Relaxed structures from a DFT study of gaseous Ti(OMe)3(SMe); name: (methanethiolato)trimethoxotitanium

They can include metastable forms and fragments. An ion may have rearranged or come apart. Learned potentials proposed many of the starting structures.

The neutral form of Ti(OMe)3(SMe) (4 C, 12 H, 3 O, 1 S and 1 Ti atoms, singlet), relaxed in ωB97X-D3(BJ):
21
pbc="F F F"
Ti -0.238 -0.332 0.045
C -1.796 2.135 -0.664
O -0.663 1.332 -0.441
H -2.193 2.506 0.297
H -2.591 1.564 -1.176
H -1.522 2.999 -1.291
C 2.584 0.113 -0.846
O 1.473 -0.616 -0.381
H 3.019 -0.388 -1.727
H 2.293 1.14 -1.129
H 3.356 0.167 -0.059
C -1.5 -2.796 -1.232
O -1.353 -1.534 -0.63
H -0.517 -3.246 -1.452
H -2.054 -3.467 -0.556
H -2.065 -2.698 -2.174
C 0.858 0.71 2.703
S -0.488 -0.456 2.326
H 0.733 1.063 3.737
H 0.828 1.587 2.038
H 1.836 0.217 2.611

The cation of Ti(OMe)3(SMe) (4 C, 12 H, 3 O, 1 S and 1 Ti atoms, charge +1, doublet), relaxed in ωB97X-D3(BJ):
21
pbc="F F F"
Ti -0.148 -0.283 -0.048
C -1.971 2.207 -0.594
O -1.066 1.195 -0.183
H -2.344 2.735 0.297
H -2.817 1.757 -1.133
H -1.447 2.921 -1.247
C 2.851 -0.085 -0.96
O 1.555 -0.123 -0.386
H 2.956 -0.898 -1.694
H 3.006 0.887 -1.452
H 3.598 -0.216 -0.163
C -1.477 -2.794 -1.395
O -0.914 -1.697 -0.693
H -0.7 -3.277 -2.006
H -1.874 -3.515 -0.665
H -2.292 -2.435 -2.039
C 0.674 0.841 2.926
S -0.153 -0.649 2.41
H 0.683 0.909 4.02
H 0.173 1.712 2.474
H 1.705 0.806 2.533

The anion of Ti(OMe)3(SMe) (4 C, 12 H, 3 O, 1 S and 1 Ti atoms, charge -1, doublet), relaxed in ωB97X-D3(BJ):
21
pbc="F F F"
Ti 0.271 0.216 -0.555
C -1.392 2.676 -0.626
O -0.16 2.041 -0.746
H -2.089 2.394 -1.444
H -1.274 3.779 -0.663
H -1.896 2.427 0.332
C 2.699 -1.457 -0.179
O 2.098 -0.246 -0.506
H 2.519 -2.234 -0.952
H 3.8 -1.339 -0.085
H 2.324 -1.862 0.784
C -1.66 -1.817 -1.648
O -0.677 -0.853 -1.829
H -1.35 -2.8 -2.067
H -1.908 -1.985 -0.578
H -2.607 -1.536 -2.16
C 0.33 0.596 2.664
S -0.637 -0.466 1.546
H 0.032 0.42 3.71
H 0.169 1.66 2.431
H 1.407 0.385 2.571

The neutral form of Ti(OMe)2(SMe) (3 C, 9 H, 2 O, 1 S and 1 Ti atoms, doublet), relaxed in ωB97X-D3(BJ):
16
pbc="F F F"
Ti 0.288 -0.101 0.384
C 3.347 0.448 1.054
O 1.998 0.179 0.805
H 3.902 -0.492 1.214
H 3.453 1.073 1.957
H 3.801 0.983 0.202
C -0.862 0.789 -2.441
O -0.488 0.344 -1.169
H -1.22 -0.056 -3.053
H -1.675 1.532 -2.364
H -0.009 1.259 -2.96
C -2.626 -1.194 1.207
S -0.997 -1.114 2.017
H -3.358 -0.642 1.813
H -2.944 -2.244 1.138
H -2.61 -0.763 0.197

The cation of Ti(OMe)2(SMe) (3 C, 9 H, 2 O, 1 S and 1 Ti atoms, charge +1, singlet), relaxed in ωB97X-D3(BJ):
16
pbc="F F F"
Ti 0.591 0.362 0.5
C 1.663 -2.296 1.76
O 1.239 -1.021 1.28
H 1.835 -2.966 0.906
H 0.878 -2.701 2.414
H 2.593 -2.159 2.329
C 0.197 0.005 -2.575
O 0.318 0.38 -1.203
H -0.866 0.031 -2.852
H 0.76 0.727 -3.184
H 0.602 -1.007 -2.718
C -2.029 2.212 0.568
S -1.09 1.137 1.692
H -1.55 2.312 -0.414
H -3.034 1.785 0.452
H -2.106 3.199 1.044

The anion of Ti(OMe)2(SMe) (3 C, 9 H, 2 O, 1 S and 1 Ti atoms, charge -1, triplet), relaxed in ωB97X-D3(BJ):
16
pbc="F F F"
Ti 0.128 0.466 0.242
C 3.091 -0.556 1.079
O 1.885 -0.099 0.612
H 2.976 -1.193 1.983
H 3.776 0.275 1.358
H 3.629 -1.17 0.321
C -1.066 2.395 -2.088
O -0.535 1.557 -1.141
H -0.638 3.421 -2.032
H -0.88 2.03 -3.124
H -2.168 2.502 -1.981
C -2.072 -2.034 0.894
S -1.567 -0.481 1.703
H -2.842 -2.541 1.499
H -1.222 -2.725 0.78
H -2.497 -1.847 -0.106
